Relaxed structures from a DFT study of Hf(OEt)4 adsorbed on Mo(110), with half a layer of O in threefold hollows (2×1)

They can include metastable forms and reference structures, such as a clean host or a free molecule. Learned potentials proposed many of the starting structures, and made any amorphous part.

A slab (C8H20HfMo104O17), relaxed in r2SCAN+rVV10 with the first 52 atoms held:
150
Lattice="13.7045 0 0 -5.4097 13.2607 0 0 0 32" pbc="T T F"
Mo 2.164 0.51 5
Mo 9.016 0.51 5
Mo -0.361 1.53 5
Mo 6.492 1.53 5
Mo 3.967 2.55 5
Mo 10.819 2.55 5
Mo 1.443 3.57 5
Mo 8.295 3.57 5
Mo -1.082 4.59 5
Mo 5.77 4.59 5
Mo 3.246 5.61 5
Mo 10.098 5.61 5
Mo 0.721 6.63 5
Mo 7.574 6.63 5
Mo -1.803 7.65 5
Mo 5.049 7.65 5
Mo 2.525 8.671 5
Mo 9.377 8.671 5
Mo 0 9.691 5
Mo 6.852 9.691 5
Mo -2.525 10.711 5
Mo 4.328 10.711 5
Mo 1.803 11.731 5
Mo 8.655 11.731 5
Mo -0.721 12.751 5
Mo 6.131 12.751 5
Mo 0 0 7.223
Mo 6.852 0 7.223
Mo 4.328 1.02 7.223
Mo 11.18 1.02 7.223
Mo 1.803 2.04 7.223
Mo 8.655 2.04 7.223
Mo -0.721 3.06 7.223
Mo 6.131 3.06 7.223
Mo 3.606 4.08 7.223
Mo 10.459 4.08 7.223
Mo 1.082 5.1 7.223
Mo 7.934 5.1 7.223
Mo -1.443 6.12 7.223
Mo 5.41 6.12 7.223
Mo 2.885 7.14 7.223
Mo 9.737 7.14 7.223
Mo 0.361 8.161 7.223
Mo 7.213 8.161 7.223
Mo -2.164 9.181 7.223
Mo 4.688 9.181 7.223
Mo 2.164 10.201 7.223
Mo 9.016 10.201 7.223
Mo -0.361 11.221 7.223
Mo 6.492 11.221 7.223
Mo -2.885 12.241 7.223
Mo 3.967 12.241 7.223
Mo 2.201 0.506 9.41
Mo -0.354 1.517 9.431
Mo 10.84 2.549 9.427
Mo 8.303 3.577 9.417
Mo 5.786 4.598 9.432
Mo 3.254 5.611 9.439
Mo -1.778 7.648 9.445
Mo 9.405 8.672 9.435
Mo 6.881 9.688 9.424
Mo 4.355 10.717 9.425
Mo 1.829 11.744 9.423
Mo -0.695 12.752 9.433
Mo 9.043 0.514 9.49
Mo 6.499 1.538 9.484
Mo 3.979 2.551 9.478
Mo 1.448 3.562 9.494
Mo -1.058 4.598 9.501
Mo 10.12 5.614 9.486
Mo 0.74 6.619 9.458
Mo 7.586 6.629 9.484
Mo 5.06 7.654 9.48
Mo 2.54 8.673 9.472
Mo 0.01 9.691 9.479
Mo -2.507 10.707 9.486
Mo 8.673 11.725 9.475
Mo 6.143 12.747 9.494
Mo 8.786 2.075 11.626
Mo -0.731 2.949 11.642
Mo 6.257 3.1 11.634
Mo 3.708 4.13 11.629
Mo 10.392 4.076 11.641
Mo 9.892 7.161 11.638
Mo 0.344 8.229 11.648
Mo 7.344 8.187 11.635
Mo 4.835 9.215 11.623
Mo 2.313 10.262 11.614
Mo -0.214 11.269 11.63
Mo -2.754 12.27 11.638
Mo -5.236 13.244 11.586
Mo 6.821 0.021 11.697
Mo 4.296 1.037 11.692
Mo 11.272 1.08 11.719
Mo 1.785 2.035 11.664
Mo 7.887 5.108 11.692
Mo 5.364 6.129 11.696
Mo -1.302 6.177 11.724
Mo 2.855 7.178 11.686
Mo -2.195 9.192 11.704
Mo 8.985 10.191 11.696
Mo 6.455 11.231 11.687
Mo 3.939 12.261 11.691
Mo 1.202 5.224 11.753
O 8.473 0.461 12.827
O 5.95 1.491 12.815
O 3.414 2.501 12.808
O -1.716 4.427 12.807
O 9.547 5.54 12.804
O 7.033 6.583 12.813
O 4.507 7.606 12.814
O 1.994 8.665 12.795
O -0.542 9.661 12.814
O -3.061 10.67 12.815
O 8.109 11.658 12.806
O 5.58 12.648 12.843
O 0.851 3.423 12.874
O 0.129 5.786 13.698
O 12.265 2.08 13.788
H 0.328 7.794 14.223
H 12.73 0.097 14.281
H 2.581 6.67 14.501
Hf -0.573 3.899 14.557
C 0.434 6.812 14.688
C 12.468 1.029 14.785
H 2.013 1.158 14.813
H 9.405 3.834 14.928
H 10.363 0.623 14.97
H 2.823 3.5 15.112
H 10.498 6.083 15.182
C 1.811 6.647 15.278
H -0.387 1.309 15.418
H -0.338 6.736 15.461
C 11.212 0.87 15.608
O 0.871 3.414 15.739
O 11.812 4.615 15.744
C 2.37 1.514 15.784
H 1.896 5.711 15.829
H 3.423 1.236 15.871
C 2.217 3.018 15.888
C 9.413 4.367 15.882
C 10.599 5.306 15.949
H 8.482 4.932 15.961
H 2.013 7.476 15.96
H 10.99 1.789 16.154
H 11.346 0.062 16.331
H 1.81 1.006 16.571
H 9.447 3.634 16.691
H 2.576 3.368 16.863
H 10.642 5.8 16.927

A slab (C8H20HfMo104O17), relaxed in r2SCAN+rVV10 with the first 52 atoms held:
150
Lattice="13.7045 0 0 -5.4097 13.2607 0 0 0 32" pbc="T T F"
Mo 2.164 0.51 5
Mo 9.016 0.51 5
Mo -0.361 1.53 5
Mo 6.492 1.53 5
Mo 3.967 2.55 5
Mo 10.819 2.55 5
Mo 1.443 3.57 5
Mo 8.295 3.57 5
Mo -1.082 4.59 5
Mo 5.77 4.59 5
Mo 3.246 5.61 5
Mo 10.098 5.61 5
Mo 0.721 6.63 5
Mo 7.574 6.63 5
Mo -1.803 7.65 5
Mo 5.049 7.65 5
Mo 2.525 8.671 5
Mo 9.377 8.671 5
Mo 0 9.691 5
Mo 6.852 9.691 5
Mo -2.525 10.711 5
Mo 4.328 10.711 5
Mo 1.803 11.731 5
Mo 8.655 11.731 5
Mo -0.721 12.751 5
Mo 6.131 12.751 5
Mo 0 0 7.223
Mo 6.852 0 7.223
Mo 4.328 1.02 7.223
Mo 11.18 1.02 7.223
Mo 1.803 2.04 7.223
Mo 8.655 2.04 7.223
Mo -0.721 3.06 7.223
Mo 6.131 3.06 7.223
Mo 3.606 4.08 7.223
Mo 10.459 4.08 7.223
Mo 1.082 5.1 7.223
Mo 7.934 5.1 7.223
Mo -1.443 6.12 7.223
Mo 5.41 6.12 7.223
Mo 2.885 7.14 7.223
Mo 9.737 7.14 7.223
Mo 0.361 8.161 7.223
Mo 7.213 8.161 7.223
Mo -2.164 9.181 7.223
Mo 4.688 9.181 7.223
Mo 2.164 10.201 7.223
Mo 9.016 10.201 7.223
Mo -0.361 11.221 7.223
Mo 6.492 11.221 7.223
Mo -2.885 12.241 7.223
Mo 3.967 12.241 7.223
Mo 2.19 0.505 9.427
Mo -0.333 1.537 9.427
Mo 10.846 2.559 9.427
Mo 8.323 3.574 9.429
Mo 5.809 4.581 9.405
Mo 3.248 5.591 9.418
Mo 0.738 6.627 9.425
Mo -1.786 7.657 9.428
Mo 9.395 8.678 9.432
Mo 1.826 11.735 9.434
Mo -0.698 12.757 9.434
Mo 9.03 0.513 9.481
Mo 6.509 1.526 9.487
Mo 3.981 2.545 9.478
Mo 1.453 3.564 9.499
Mo -1.049 4.593 9.492
Mo 10.11 5.616 9.487
Mo 7.59 6.631 9.475
Mo 5.062 7.645 9.487
Mo 2.549 8.673 9.478
Mo 0.013 9.695 9.484
Mo 6.849 9.685 9.453
Mo -2.511 10.708 9.486
Mo 4.356 10.702 9.458
Mo 8.664 11.733 9.48
Mo 6.144 12.751 9.48
Mo 0.136 0.035 11.624
Mo 11.33 1.068 11.622
Mo 8.797 2.084 11.635
Mo 6.269 3.083 11.627
Mo 3.762 4.071 11.579
Mo 5.396 6.087 11.634
Mo -1.275 6.162 11.622
Mo 2.878 7.121 11.566
Mo 9.861 7.18 11.637
Mo 7.321 8.198 11.626
Mo 2.301 10.264 11.617
Mo -0.233 11.255 11.639
Mo -2.752 12.271 11.636
Mo 6.809 0.013 11.705
Mo 4.292 1.022 11.699
Mo 1.76 2.059 11.693
Mo -0.734 3.094 11.688
Mo 10.432 4.099 11.695
Mo 7.91 5.109 11.685
Mo 0.331 8.178 11.672
Mo -2.207 9.187 11.697
Mo 8.971 10.204 11.693
Mo 6.446 11.246 11.696
Mo 3.931 12.287 11.682
Mo 1.202 5.215 11.799
Mo 4.787 9.319 11.875
O 8.47 0.478 12.817
O 5.951 1.488 12.817
O 3.419 2.497 12.809
O -1.63 4.546 12.819
O 9.565 5.576 12.813
O 7.014 6.562 12.795
O 1.976 8.561 12.838
O -0.541 9.636 12.808
O -3.07 10.658 12.811
O 8.108 11.682 12.807
O 5.585 12.737 12.813
O 0.89 3.469 12.86
O 4.44 7.388 12.851
O 2.08 6.036 13.808
O 4.211 9.55 13.961
H 4.229 11.573 14.429
H 5.286 4.811 14.455
Hf 3.127 7.807 14.582
H 6.586 10.711 14.591
H 2.147 4.155 14.703
H -0.245 4.917 14.745
C 4.451 10.611 14.903
C 1.886 5.179 14.977
H -0.074 10.184 15.091
H 6.461 6.899 15.205
C 5.873 10.568 15.407
H 6.632 4.462 15.549
C 5.647 4.929 15.484
C 0.468 5.284 15.484
H 1.323 11.177 15.532
H 2.596 5.5 15.75
H 0.226 6.321 15.727
O 4.479 7.029 15.707
H 3.747 10.48 15.732
C 5.729 6.399 15.849
O 1.939 8.58 15.859
H 6.077 9.608 15.886
C 0.53 10.536 15.927
H 4.962 4.393 16.144
H 6.038 11.367 16.133
H 0.358 4.684 16.391
H -0.099 11.139 16.586
C 1.119 9.363 16.686
H 6.06 6.511 16.888
H 0.319 8.729 17.084
H 1.714 9.712 17.54

A slab (C8H20HfMo104O17), relaxed in r2SCAN+rVV10 with the first 52 atoms held:
150
Lattice="13.7045 0 0 -5.4097 13.2607 0 0 0 32" pbc="T T F"
Mo 2.164 0.51 5
Mo 9.016 0.51 5
Mo -0.361 1.53 5
Mo 6.492 1.53 5
Mo 3.967 2.55 5
Mo 10.819 2.55 5
Mo 1.443 3.57 5
Mo 8.295 3.57 5
Mo -1.082 4.59 5
Mo 5.77 4.59 5
Mo 3.246 5.61 5
Mo 10.098 5.61 5
Mo 0.721 6.63 5
Mo 7.574 6.63 5
Mo -1.803 7.65 5
Mo 5.049 7.65 5
Mo 2.525 8.671 5
Mo 9.377 8.671 5
Mo 0 9.691 5
Mo 6.852 9.691 5
Mo -2.525 10.711 5
Mo 4.328 10.711 5
Mo 1.803 11.731 5
Mo 8.655 11.731 5
Mo -0.721 12.751 5
Mo 6.131 12.751 5
Mo 0 0 7.223
Mo 6.852 0 7.223
Mo 4.328 1.02 7.223
Mo 11.18 1.02 7.223
Mo 1.803 2.04 7.223
Mo 8.655 2.04 7.223
Mo -0.721 3.06 7.223
Mo 6.131 3.06 7.223
Mo 3.606 4.08 7.223
Mo 10.459 4.08 7.223
Mo 1.082 5.1 7.223
Mo 7.934 5.1 7.223
Mo -1.443 6.12 7.223
Mo 5.41 6.12 7.223
Mo 2.885 7.14 7.223
Mo 9.737 7.14 7.223
Mo 0.361 8.161 7.223
Mo 7.213 8.161 7.223
Mo -2.164 9.181 7.223
Mo 4.688 9.181 7.223
Mo 2.164 10.201 7.223
Mo 9.016 10.201 7.223
Mo -0.361 11.221 7.223
Mo 6.492 11.221 7.223
Mo -2.885 12.241 7.223
Mo 3.967 12.241 7.223
Mo 2.18 0.517 9.432
Mo -0.354 1.529 9.44
Mo 8.321 3.571 9.441
Mo 5.798 4.59 9.432
Mo 3.273 5.609 9.424
Mo 0.746 6.637 9.425
Mo -1.777 7.663 9.424
Mo 9.402 8.671 9.434
Mo 6.889 9.687 9.41
Mo 4.336 10.701 9.438
Mo 1.829 11.733 9.431
Mo -0.712 12.757 9.419
Mo 9.042 0.52 9.497
Mo 6.513 1.532 9.486
Mo 3.98 2.548 9.483
Mo 10.841 2.539 9.454
Mo 1.452 3.572 9.479
Mo -1.067 4.591 9.472
Mo 10.109 5.61 9.479
Mo 7.591 6.626 9.485
Mo 5.066 7.645 9.473
Mo 2.536 8.667 9.495
Mo 0.026 9.696 9.491
Mo -2.517 10.717 9.484
Mo 8.667 11.731 9.479
Mo 6.134 12.742 9.497
Mo 0.103 0.05 11.628
Mo 6.793 -0.001 11.645
Mo 6.281 3.083 11.635
Mo 3.737 4.103 11.632
Mo 10.44 4.143 11.649
Mo 1.228 5.134 11.622
Mo -1.297 6.179 11.616
Mo 9.884 7.184 11.632
Mo 7.342 8.188 11.638
Mo 4.867 9.158 11.587
Mo -0.231 11.255 11.63
Mo -2.759 12.28 11.633
Mo 4.283 1.025 11.691
Mo 1.759 2.047 11.694
Mo 8.794 2.105 11.691
Mo -0.751 3.096 11.683
Mo 7.903 5.112 11.702
Mo 5.381 6.104 11.69
Mo 2.846 7.148 11.688
Mo 0.326 8.175 11.695
Mo -2.196 9.2 11.696
Mo 2.248 10.248 11.703
Mo 8.983 10.216 11.692
Mo 6.472 11.218 11.67
Mo 3.957 12.113 11.678
Mo 11.299 1.137 11.76
O 8.394 0.378 12.805
O 5.941 1.462 12.802
O 3.426 2.498 12.813
O 0.902 3.525 12.812
O -1.616 4.577 12.796
O 9.556 5.573 12.816
O 7.037 6.588 12.814
O 4.502 7.555 12.802
O 1.971 8.576 12.848
O -0.545 9.641 12.826
O -3.066 10.67 12.814
O 8.106 11.682 12.805
O 5.551 12.606 12.893
O 10.321 1.706 13.746
O 3.331 11.298 13.771
H 3.73 9.268 14.049
H 10.591 3.679 14.357
H -0.86 2.577 14.457
C 3.84 10.206 14.591
Hf 4.117 13.155 14.579
H 0.474 12.742 14.738
C 10.706 2.673 14.765
H 4.907 10.365 14.786
H 6.576 1.846 15.209
C 12.113 2.445 15.258
H 7.263 10.761 15.289
H 8.024 12.336 15.473
H 9.981 2.57 15.582
H 1.987 9.964 15.638
O 8.119 0.582 15.67
H 12.225 1.442 15.672
C 0.397 13.171 15.742
H 4.788 0.282 15.873
C 6.806 1.036 15.909
C 3.04 10.126 15.871
O 5.381 12.6 15.906
H 12.348 3.175 16.037
C 7.54 11.525 16.019
H 3.397 9.288 16.474
H 3.134 11.039 16.466
H 0.577 12.377 16.469
H 8.264 11.09 16.712
C 6.324 12.027 16.771
H 6.759 1.442 16.926
H 5.843 11.203 17.314
H 6.617 12.775 17.518

A slab (C8H20HfMo104O17), relaxed in r2SCAN+rVV10 with the first 52 atoms held:
150
Lattice="13.7045 0 0 -5.4097 13.2607 0 0 0 32" pbc="T T F"
Mo 2.164 0.51 5
Mo 9.016 0.51 5
Mo -0.361 1.53 5
Mo 6.492 1.53 5
Mo 3.967 2.55 5
Mo 10.819 2.55 5
Mo 1.443 3.57 5
Mo 8.295 3.57 5
Mo -1.082 4.59 5
Mo 5.77 4.59 5
Mo 3.246 5.61 5
Mo 10.098 5.61 5
Mo 0.721 6.63 5
Mo 7.574 6.63 5
Mo -1.803 7.65 5
Mo 5.049 7.65 5
Mo 2.525 8.671 5
Mo 9.377 8.671 5
Mo 0 9.691 5
Mo 6.852 9.691 5
Mo -2.525 10.711 5
Mo 4.328 10.711 5
Mo 1.803 11.731 5
Mo 8.655 11.731 5
Mo -0.721 12.751 5
Mo 6.131 12.751 5
Mo 0 0 7.223
Mo 6.852 0 7.223
Mo 4.328 1.02 7.223
Mo 11.18 1.02 7.223
Mo 1.803 2.04 7.223
Mo 8.655 2.04 7.223
Mo -0.721 3.06 7.223
Mo 6.131 3.06 7.223
Mo 3.606 4.08 7.223
Mo 10.459 4.08 7.223
Mo 1.082 5.1 7.223
Mo 7.934 5.1 7.223
Mo -1.443 6.12 7.223
Mo 5.41 6.12 7.223
Mo 2.885 7.14 7.223
Mo 9.737 7.14 7.223
Mo 0.361 8.161 7.223
Mo 7.213 8.161 7.223
Mo -2.164 9.181 7.223
Mo 4.688 9.181 7.223
Mo 2.164 10.201 7.223
Mo 9.016 10.201 7.223
Mo -0.361 11.221 7.223
Mo 6.492 11.221 7.223
Mo -2.885 12.241 7.223
Mo 3.967 12.241 7.223
Mo 2.186 0.518 9.426
Mo -0.338 1.532 9.431
Mo 10.845 2.547 9.424
Mo 8.319 3.577 9.424
Mo 5.795 4.602 9.423
Mo 3.272 5.613 9.431
Mo 0.759 6.623 9.406
Mo -1.797 7.642 9.439
Mo 9.406 8.676 9.437
Mo 6.87 9.696 9.429
Mo 4.347 10.718 9.432
Mo 9.023 0.51 9.479
Mo 6.505 1.528 9.475
Mo 3.979 2.552 9.477
Mo 1.459 3.565 9.485
Mo -1.067 4.586 9.472
Mo 10.108 5.607 9.496
Mo 7.602 6.636 9.493
Mo 5.058 7.658 9.486
Mo 2.538 8.671 9.478
Mo 0.005 9.684 9.501
Mo -2.494 10.717 9.485
Mo 1.802 11.724 9.45
Mo 8.669 11.731 9.485
Mo -0.693 12.741 9.452
Mo 6.145 12.748 9.485
Mo 0.132 0.029 11.636
Mo 11.308 1.043 11.633
Mo 8.797 2.074 11.619
Mo 6.271 3.115 11.613
Mo 3.75 4.123 11.631
Mo 1.213 5.123 11.634
Mo -1.266 6.094 11.58
Mo 7.36 8.202 11.634
Mo 4.81 9.222 11.636
Mo 2.276 10.241 11.627
Mo -2.752 12.303 11.6
Mo 6.813 0.031 11.687
Mo 4.296 1.07 11.669
Mo 1.764 2.052 11.697
Mo -0.753 3.046 11.688
Mo 10.413 4.093 11.687
Mo 7.901 5.121 11.69
Mo 5.38 6.141 11.695
Mo 2.86 7.15 11.688
Mo 9.822 7.214 11.726
Mo 0.35 8.14 11.657
Mo -2.171 9.068 11.68
Mo 8.988 10.218 11.674
Mo 6.454 11.225 11.697
Mo 3.923 12.244 11.695
Mo -0.263 11.362 11.842
O 8.469 0.463 12.807
O 5.954 1.523 12.797
O 3.42 2.515 12.813
O 0.903 3.524 12.814
O -1.634 4.498 12.801
O 9.534 5.516 12.846
O 7.028 6.586 12.822
O 4.514 7.613 12.814
O 1.973 8.604 12.803
O -3.074 10.639 12.835
O 8.114 11.672 12.813
O 5.587 12.694 12.814
O -0.563 9.49 12.886
O -2.826 8.219 13.735
O -0.816 11.716 13.942
H 11.168 6.173 14.062
H 4.406 0.498 14.281
C -2.362 7.114 14.577
Hf -1.889 10.035 14.6
H 1.427 13.065 14.613
H -1.285 7.213 14.744
H -3.998 13.117 14.664
C -0.715 12.854 14.825
H 0.709 7.872 15.109
H 1.905 10.05 15.188
H 8.52 10.991 15.273
C 0.673 12.982 15.399
H -1.449 12.713 15.624
H 9.5 7.001 15.665
C -4.364 12.934 15.68
H 0.059 0.131 15.767
O -0.593 9.297 15.82
O -3.201 10.816 15.758
C 10.565 7.115 15.872
C -4.449 11.444 15.947
H 6.144 0.626 16.009
C 0.587 8.544 15.973
H 0.909 12.121 16.022
C 1.81 9.429 16.08
H 2.71 8.815 16.16
H 1.72 0.164 16.383
H -2.984 8.032 16.446
H 10.892 6.275 16.49
H 0.487 7.918 16.867
H 1.748 10.073 16.959
H 8.928 11.261 16.977

A slab (C8H20HfMo104O17), relaxed in r2SCAN+rVV10 with the first 52 atoms held:
150
Lattice="13.7045 0 0 -5.4097 13.2607 0 0 0 32" pbc="T T F"
Mo 2.164 0.51 5
Mo 9.016 0.51 5
Mo -0.361 1.53 5
Mo 6.492 1.53 5
Mo 3.967 2.55 5
Mo 10.819 2.55 5
Mo 1.443 3.57 5
Mo 8.295 3.57 5
Mo -1.082 4.59 5
Mo 5.77 4.59 5
Mo 3.246 5.61 5
Mo 10.098 5.61 5
Mo 0.721 6.63 5
Mo 7.574 6.63 5
Mo -1.803 7.65 5
Mo 5.049 7.65 5
Mo 2.525 8.671 5
Mo 9.377 8.671 5
Mo 0 9.691 5
Mo 6.852 9.691 5
Mo -2.525 10.711 5
Mo 4.328 10.711 5
Mo 1.803 11.731 5
Mo 8.655 11.731 5
Mo -0.721 12.751 5
Mo 6.131 12.751 5
Mo 0 0 7.223
Mo 6.852 0 7.223
Mo 4.328 1.02 7.223
Mo 11.18 1.02 7.223
Mo 1.803 2.04 7.223
Mo 8.655 2.04 7.223
Mo -0.721 3.06 7.223
Mo 6.131 3.06 7.223
Mo 3.606 4.08 7.223
Mo 10.459 4.08 7.223
Mo 1.082 5.1 7.223
Mo 7.934 5.1 7.223
Mo -1.443 6.12 7.223
Mo 5.41 6.12 7.223
Mo 2.885 7.14 7.223
Mo 9.737 7.14 7.223
Mo 0.361 8.161 7.223
Mo 7.213 8.161 7.223
Mo -2.164 9.181 7.223
Mo 4.688 9.181 7.223
Mo 2.164 10.201 7.223
Mo 9.016 10.201 7.223
Mo -0.361 11.221 7.223
Mo 6.492 11.221 7.223
Mo -2.885 12.241 7.223
Mo 3.967 12.241 7.223
Mo -0.317 1.522 9.422
Mo 10.812 2.58 9.417
Mo 5.79 4.588 9.43
Mo 3.271 5.619 9.43
Mo 0.746 6.634 9.433
Mo -1.778 7.655 9.426
Mo 9.407 8.665 9.418
Mo 6.879 9.682 9.432
Mo 4.36 10.712 9.43
Mo 1.83 11.736 9.437
Mo 6.157 12.716 9.437
Mo -0.701 12.755 9.428
Mo 2.162 0.501 9.453
Mo 9.024 0.505 9.491
Mo 6.519 1.531 9.495
Mo 3.97 2.547 9.483
Mo 1.455 3.569 9.479
Mo 8.324 3.574 9.452
Mo -1.077 4.591 9.482
Mo 10.108 5.624 9.479
Mo 7.583 6.628 9.482
Mo 5.062 7.649 9.485
Mo 2.536 8.675 9.486
Mo 0.012 9.69 9.486
Mo -2.514 10.709 9.48
Mo 8.667 11.717 9.491
Mo 11.351 1.02 11.436
Mo 6.277 3.076 11.629
Mo 3.736 4.117 11.631
Mo 1.222 5.136 11.629
Mo -1.318 6.144 11.63
Mo 9.884 7.146 11.617
Mo 7.341 8.186 11.623
Mo 4.825 9.241 11.646
Mo 2.314 10.238 11.635
Mo -0.231 11.255 11.63
Mo -2.763 12.274 11.625
Mo 6.822 0.008 11.696
Mo 4.287 1.021 11.694
Mo 1.765 2.06 11.688
Mo 8.762 2.071 11.74
Mo -0.753 3.091 11.67
Mo 7.9 5.123 11.685
Mo 5.361 6.13 11.697
Mo 2.852 7.16 11.693
Mo 0.324 8.173 11.696
Mo -2.196 9.184 11.69
Mo 8.975 10.196 11.672
Mo 6.46 11.278 11.693
Mo 3.951 12.277 11.723
Mo 10.422 4.049 11.766
Mo 0.072 0.111 11.87
O 5.933 1.471 12.822
O 3.418 2.504 12.807
O 0.884 3.522 12.813
O -1.608 4.569 12.826
O 9.524 5.576 12.836
O 7.019 6.578 12.808
O 4.51 7.614 12.809
O 1.982 8.627 12.811
O -0.539 9.648 12.809
O -3.073 10.651 12.798
O 8.432 0.401 12.877
O 8.099 11.513 12.854
O 5.564 12.835 12.915
O 9.824 2.691 13.589
O 13.403 0.57 13.926
H 8.081 3.696 14.084
Hf 11.49 1.354 14.331
H -4.082 12.669 14.431
C 8.845 3.102 14.602
C 0.688 0.166 14.895
H 8.367 2.188 14.966
H 4.548 11.745 15.025
H 1.301 1.044 15.122
H -0.914 4.72 15.194
O 12.277 2.761 15.328
H 1.194 3.407 15.3
H 10.037 4.742 15.31
H 2.481 13.1 15.291
O 10.523 0.36 15.651
C 9.453 3.916 15.716
C -0.816 3.887 15.899
H 7.731 11.987 15.885
C 4.429 12.408 15.893
C 8.343 12.856 16.138
C 0.644 3.632 16.214
C 2.96 12.656 16.165
H 8.64 4.331 16.316
H 10.085 3.309 16.364
H 2.457 11.713 16.389
H 13.125 0.334 16.644
H 1.085 4.52 16.672
H -1.364 4.153 16.812
H 4.901 11.918 16.752
H -4.584 12.539 16.836
H 0.749 2.799 16.912
H 8.244 0.065 17.017

The free adsorbate (C8H20HfO4), relaxed in r2SCAN+rVV10:
33
C8H20HfO4
Hf 0.003 -0.085 0.016
C 2.413 2.602 -1.365
C 0.968 2.464 -1.805
O 0.33 1.41 -1.144
H 2.899 3.428 -1.888
H 2.468 2.792 -0.291
H 2.965 1.685 -1.577
H 0.421 3.393 -1.602
H 0.918 2.289 -2.887
C -2.969 -2.374 -0.893
C -1.599 -2.491 -1.533
O -0.708 -1.548 -1.008
H -3.39 -1.383 -1.072
H -2.9 -2.525 0.185
H -3.653 -3.119 -1.305
H -1.675 -2.345 -2.618
H -1.191 -3.495 -1.369
C 2.799 -2.721 0.687
C 2.754 -1.338 1.307
O 1.643 -0.615 0.863
H 1.902 -3.285 0.948
H 2.852 -2.65 -0.401
H 3.671 -3.275 1.041
H 3.665 -0.781 1.052
H 2.717 -1.415 2.4
C -2.217 2.646 1.512
C -2.15 1.243 2.086
O -1.272 0.434 1.357
H -1.231 3.113 1.534
H -2.558 2.618 0.476
H -2.907 3.266 2.087
H -1.819 1.278 3.131
H -3.146 0.784 2.077

A slab (C8H20HfMo104O17), relaxed in rev-vdW-DF2 with the first 52 atoms held:
150
Lattice="13.7223 0 0 -5.4167 13.278 0 0 0 32.0416" pbc="T T F"
Mo 2.167 0.511 5.007
Mo 9.028 0.511 5.007
Mo -0.361 1.532 5.007
Mo 6.5 1.532 5.007
Mo 3.972 2.553 5.007
Mo 10.833 2.553 5.007
Mo 1.445 3.575 5.007
Mo 8.306 3.575 5.007
Mo -1.083 4.596 5.007
Mo 5.778 4.596 5.007
Mo 3.25 5.617 5.007
Mo 10.111 5.617 5.007
Mo 0.722 6.639 5.007
Mo 7.584 6.639 5.007
Mo -1.805 7.66 5.007
Mo 5.056 7.66 5.007
Mo 2.528 8.682 5.007
Mo 9.389 8.682 5.007
Mo 0 9.704 5.007
Mo 6.861 9.704 5.007
Mo -2.528 10.725 5.007
Mo 4.334 10.725 5.007
Mo 1.805 11.746 5.007
Mo 8.666 11.746 5.007
Mo -0.722 12.768 5.007
Mo 6.139 12.768 5.007
Mo 0 0 7.232
Mo 6.861 0 7.232
Mo 4.334 1.021 7.232
Mo 11.195 1.021 7.232
Mo 1.805 2.043 7.232
Mo 8.666 2.043 7.232
Mo -0.722 3.064 7.232
Mo 6.139 3.064 7.232
Mo 3.611 4.085 7.232
Mo 10.473 4.085 7.232
Mo 1.083 5.107 7.232
Mo 7.944 5.107 7.232
Mo -1.445 6.128 7.232
Mo 5.417 6.128 7.232
Mo 2.889 7.149 7.232
Mo 9.75 7.149 7.232
Mo 0.361 8.172 7.232
Mo 7.222 8.172 7.232
Mo -2.167 9.193 7.232
Mo 4.694 9.193 7.232
Mo 2.167 10.214 7.232
Mo 9.028 10.214 7.232
Mo -0.362 11.236 7.232
Mo 6.5 11.236 7.232
Mo -2.889 12.257 7.232
Mo 3.972 12.257 7.232
Mo 2.195 0.505 9.439
Mo -0.33 1.539 9.44
Mo 10.864 2.562 9.438
Mo 8.336 3.58 9.44
Mo 5.818 4.587 9.417
Mo 3.253 5.596 9.427
Mo 0.744 6.633 9.438
Mo -1.784 7.668 9.443
Mo 9.41 8.689 9.444
Mo 1.829 11.755 9.444
Mo -0.698 12.773 9.446
Mo 9.045 0.515 9.492
Mo 6.518 1.531 9.5
Mo 3.986 2.549 9.491
Mo 1.454 3.569 9.516
Mo -1.049 4.599 9.502
Mo 10.126 5.624 9.501
Mo 7.601 6.641 9.487
Mo 5.073 7.661 9.498
Mo 2.548 8.69 9.469
Mo 0.013 9.711 9.496
Mo 6.857 9.697 9.468
Mo -2.514 10.723 9.499
Mo 4.366 10.714 9.471
Mo 8.677 11.747 9.493
Mo 6.152 12.769 9.492
Mo 2.899 7.184 11.541
Mo 0.145 0.029 11.64
Mo 11.353 1.066 11.639
Mo 8.816 2.084 11.648
Mo 6.288 3.083 11.643
Mo 3.766 4.079 11.596
Mo 5.409 6.093 11.641
Mo -1.252 6.162 11.636
Mo 7.337 8.203 11.643
Mo 2.325 10.265 11.616
Mo 6.828 0.013 11.715
Mo 4.307 1.028 11.709
Mo 1.772 2.064 11.704
Mo -0.721 3.103 11.698
Mo 10.457 4.106 11.705
Mo 7.931 5.117 11.695
Mo 9.884 7.186 11.654
Mo 0.348 8.193 11.688
Mo -2.198 9.2 11.709
Mo 8.993 10.216 11.704
Mo -0.228 11.268 11.656
Mo 6.463 11.258 11.709
Mo -2.746 12.284 11.651
Mo 3.948 12.301 11.698
Mo 1.229 5.234 11.862
Mo 4.802 9.328 11.942
O 8.483 0.475 12.84
O 5.96 1.484 12.842
O 3.426 2.495 12.834
O -1.635 4.542 12.843
O 9.579 5.58 12.837
O 7.019 6.561 12.82
O -0.538 9.649 12.836
O -3.075 10.665 12.836
O 8.119 11.69 12.832
O 5.596 12.752 12.84
O 0.892 3.463 12.89
O 4.434 7.364 12.875
O 1.979 8.562 12.873
O 2.02 5.974 13.887
O 4.266 9.504 14.022
H 4.25 11.55 14.446
H 5.28 4.654 14.522
Hf 3.119 7.749 14.614
H 6.621 10.72 14.699
H 1.943 4.111 14.835
H -0.415 4.986 14.8
C 4.468 10.594 14.951
C 1.732 5.163 15.076
H -0.072 10.195 15.184
H 6.455 6.743 15.294
C 0.304 5.357 15.542
C 5.88 10.579 15.5
C 5.59 4.782 15.574
H 6.568 4.291 15.699
H 0.1 6.422 15.735
O 4.45 6.915 15.733
H 1.324 11.176 15.707
H 3.734 10.473 15.766
H 2.442 5.468 15.865
C 5.687 6.259 15.924
O 1.941 8.539 15.904
H 6.086 9.626 16.01
C 0.525 10.502 16.054
H 4.857 4.266 16.211
H 6.008 11.401 16.221
H 0.145 4.802 16.48
H -0.122 11.068 16.743
C 1.109 9.288 16.759
H 5.989 6.381 16.981
H 0.297 8.629 17.119
H 1.696 9.594 17.645
